Relaxed point defects in Ga4GeSb2Se (I-42m)

Each is one defect in a periodic cell, named by the atoms that it adds and removes. Nearby atoms may have rearranged, and its site needn't be the most stable one. Unless it was free, the lattice is the bulk crystal's, which may come from another functional.

Zn in place of one Ga atom (Ga63Ge16Sb32Se16Zn, charge -1), relaxed in r2SCAN+rVV10:
128
Lattice="11.8423 11.8423 0 -11.8423 11.8423 0 0 11.8423 11.854" pbc="T T T"
Ge 0 5.911 0.006
Se 2.961 8.871 -0.001
Ge -5.94 11.844 0.009
Ge -0.002 11.843 0
Ge 5.923 11.845 0.003
Se 8.887 14.792 0.001
Ge -5.919 17.766 0.007
Ge -0.001 17.77 0.001
Se 2.954 20.723 0.003
Ge -11.813 11.889 0.059
Ga -1.407 4.488 1.431
Ga -4.507 7.337 1.405
Ga 1.419 7.328 1.404
Ga -7.362 10.436 1.435
Ga -1.423 10.42 1.401
Ga 4.501 10.421 1.4
Zn -10.374 13.305 1.371
Ga -4.515 13.261 1.403
Ga 1.416 13.26 1.402
Ga 7.348 13.26 1.402
Ga -7.346 16.339 1.385
Ga -1.424 16.347 1.398
Ga 4.5 16.347 1.402
Ga -4.503 19.183 1.396
Ga 1.414 19.191 1.403
Ga -1.414 22.278 1.365
Sb -8.909 11.882 2.948
Sb -11.81 14.773 2.935
Sb -2.965 5.925 2.962
Sb -5.919 8.881 2.963
Sb 0.002 8.88 2.965
Sb -2.965 11.845 2.965
Sb 2.959 11.846 2.967
Sb -5.933 14.801 2.971
Sb -0.002 14.807 2.965
Sb 5.923 14.803 2.963
Sb -8.886 17.751 2.971
Sb -2.962 17.77 2.967
Sb 2.957 17.77 2.966
Sb -5.92 20.725 2.967
Sb -0.002 20.742 2.961
Sb -2.949 23.689 2.964
Ga -1.543 7.46 4.53
Ga -4.376 10.292 4.525
Ga 1.544 10.296 4.527
Ga -7.465 13.343 4.527
Ga -1.543 13.382 4.531
Ga 4.382 13.387 4.532
Ga -10.338 16.203 4.513
Ga -4.379 16.214 4.519
Ga 1.546 16.22 4.527
Ga 7.468 16.219 4.526
Ga -7.469 19.301 4.525
Ga -1.533 19.313 4.524
Ga 4.381 19.309 4.533
Ga -4.371 22.149 4.519
Ga 1.57 22.158 4.503
Ga -1.525 25.257 4.509
Ge -2.959 8.882 5.928
Se 0 11.833 5.927
Ge -8.881 14.804 5.906
Ge -2.961 14.807 5.93
Ge 2.958 14.804 5.933
Ge 8.883 14.799 5.923
Se -5.921 17.753 5.927
Se 0 17.753 5.929
Se 5.921 17.751 5.928
Ge -8.881 20.726 5.932
Ge -2.96 20.729 5.927
Ge 2.951 20.73 5.922
Se -5.922 23.675 5.928
Se 0.001 23.677 5.918
Se 5.933 23.663 5.938
Se -0.003 29.601 5.93
Ga -1.545 10.297 7.33
Ga -4.382 13.38 7.328
Ga 1.54 13.385 7.341
Ga -7.474 16.214 7.322
Ga -1.538 16.213 7.337
Ga 4.378 16.22 7.333
Ga -10.312 19.306 7.326
Ga -4.382 19.307 7.328
Ga 1.544 19.306 7.325
Ga 7.46 19.304 7.327
Ga -1.538 22.15 7.322
Ga 4.375 22.136 7.327
Ga -7.475 22.151 7.338
Ga -4.382 25.233 7.324
Ga 1.54 25.225 7.311
Ga -1.547 28.062 7.324
Sb 0 8.884 8.89
Sb -2.963 11.845 8.887
Sb -5.924 14.809 8.891
Sb -0.005 14.799 8.911
Sb -8.882 17.768 8.888
Sb -2.96 17.765 8.893
Sb 2.958 17.767 8.891
Sb 8.882 17.762 8.89
Sb -5.928 20.727 8.894
Sb -0.005 20.725 8.891
Sb 5.917 20.725 8.894
Sb -8.892 23.684 8.911
Sb -2.965 23.686 8.89
Sb 2.96 23.69 8.889
Sb -5.923 26.641 8.892
Sb 0.001 26.645 8.887
Ga -1.418 25.102 10.448
Ga -1.42 31.024 10.447
Ga -1.406 13.222 10.47
Ga -4.496 16.338 10.465
Ga 1.442 16.334 10.469
Ga -7.349 19.186 10.46
Ga -1.41 19.173 10.458
Ga 4.507 19.175 10.453
Ga -10.469 22.284 10.481
Ga -4.512 22.274 10.462
Ga 1.421 22.264 10.453
Ga 7.341 22.264 10.454
Ga -7.351 25.122 10.464
Ga 4.507 25.099 10.45
Ga -4.505 28.188 10.454
Ga 1.416 28.19 10.452
Se 2.986 14.823 11.841
Se 8.873 20.708 11.848
Ge -5.923 17.767 11.852
Se -2.963 20.714 11.852
Se -2.962 26.635 11.852
Se 2.96 26.636 11.852

Zn in place of one Ga atom (Ga63Ge16Sb32Se16Zn, atomic moments summing to 0.6 μB), relaxed in r2SCAN+rVV10:
128
Lattice="11.8423 11.8423 0 -11.8423 11.8423 0 0 11.8423 11.854" pbc="T T T"
Se -2.95 2.949 0.001
Ge 0.003 5.909 0
Ge 5.924 5.924 0.002
Ge -5.933 11.846 0.001
Ge 5.924 11.844 0
Ge -11.81 11.863 0.05
Zn -10.373 13.321 1.344
Ga -1.399 4.491 1.428
Ga -4.505 7.341 1.399
Ga 1.425 7.334 1.393
Ga -7.357 10.44 1.42
Ga -1.419 10.42 1.395
Ga 4.503 10.423 1.397
Ga -4.511 13.267 1.395
Ga 1.419 13.263 1.395
Ga 7.348 13.263 1.398
Ga -7.343 16.344 1.384
Ga -1.422 16.347 1.395
Ga 4.502 16.347 1.398
Ga -4.502 19.187 1.393
Ga 1.414 19.196 1.396
Ga -1.419 22.271 1.372
Sb -8.92 11.868 2.929
Sb -11.797 14.766 2.928
Sb -2.962 5.922 2.957
Sb -5.912 8.884 2.96
Sb 0.01 8.878 2.957
Sb -2.963 11.845 2.955
Sb 2.957 11.843 2.961
Sb -5.928 14.8 2.964
Sb 0.006 14.805 2.961
Sb 5.926 14.803 2.961
Sb -8.886 17.754 2.966
Sb -2.966 17.764 2.962
Sb 2.956 17.769 2.958
Sb -5.914 20.725 2.963
Sb 0.004 20.736 2.964
Sb -2.951 23.689 2.962
Ga -1.539 7.464 4.522
Ga -4.374 10.304 4.521
Ga 1.546 10.299 4.523
Ga -7.473 13.358 4.515
Ga -1.538 13.384 4.523
Ga 4.383 13.386 4.527
Ga -10.335 16.219 4.514
Ga -4.379 16.219 4.521
Ga 1.548 16.224 4.523
Ga 7.472 16.222 4.522
Ga -7.464 19.306 4.523
Ga -1.534 19.31 4.523
Ga 4.385 19.311 4.524
Ga -4.37 22.152 4.52
Ga 1.571 22.161 4.509
Ga -1.517 25.258 4.506
Ge -2.958 8.884 5.921
Ge 2.962 8.883 5.928
Se 0.003 11.833 5.92
Ge -8.886 14.806 5.904
Ge -2.958 14.803 5.925
Ge 2.961 14.803 5.927
Ge 8.887 14.798 5.917
Se 0.002 17.75 5.926
Se -5.92 17.752 5.924
Se 5.924 17.753 5.921
Se 11.837 17.759 5.925
Ge -2.959 20.726 5.925
Ge 2.958 20.725 5.923
Se -5.921 23.675 5.925
Se 0.004 23.675 5.917
Se 5.927 23.668 5.927
Ga -1.544 10.307 7.32
Ga -4.378 13.385 7.324
Ga 1.543 13.385 7.333
Ga -7.47 16.219 7.315
Ga -1.538 16.218 7.33
Ga 4.381 16.227 7.323
Ga -10.307 19.304 7.32
Ga -4.379 19.309 7.325
Ga 1.542 19.308 7.32
Ga 7.463 19.306 7.319
Ga 4.376 22.145 7.322
Ga -7.47 22.152 7.33
Ga -1.538 22.152 7.319
Ga -4.377 25.233 7.317
Ga 1.541 25.228 7.312
Ga -1.546 28.066 7.319
Sb -0.006 8.878 8.878
Sb -2.95 11.843 8.892
Sb -5.924 14.805 8.886
Sb -0.002 14.798 8.903
Sb 5.922 14.8 8.881
Sb -8.875 17.765 8.885
Sb -2.955 17.763 8.891
Sb 2.965 17.77 8.884
Sb 8.885 17.761 8.886
Sb -5.926 20.725 8.89
Sb -0.004 20.725 8.887
Sb 5.917 20.724 8.884
Sb -8.885 23.682 8.905
Sb -2.959 23.686 8.887
Sb 2.963 23.688 8.886
Sb -0.002 26.646 8.883
Ga 4.51 19.182 10.45
Ga 1.423 22.267 10.45
Ga 7.342 22.267 10.45
Ga -1.415 25.106 10.447
Ga 4.508 25.102 10.449
Ga -4.504 28.19 10.45
Ga 1.42 28.191 10.448
Ga -1.418 31.027 10.446
Ga -1.396 13.244 10.476
Ga -4.494 16.341 10.458
Ga 1.446 16.34 10.458
Ga -7.34 19.186 10.455
Ga -1.409 19.179 10.455
Ga -10.456 22.276 10.468
Ga -4.506 22.275 10.456
Ga -7.346 25.128 10.457
Se 2.989 14.82 11.831
Se -8.883 20.718 11.849
Se -2.961 20.713 11.849
Se 2.964 20.714 11.848
Se 8.874 20.706 11.844
Se -2.96 26.636 11.847
Se 2.962 26.636 11.847
Ge -5.919 17.763 11.851
Ge 0.001 23.685 11.851
Ge 0 29.609 11.851
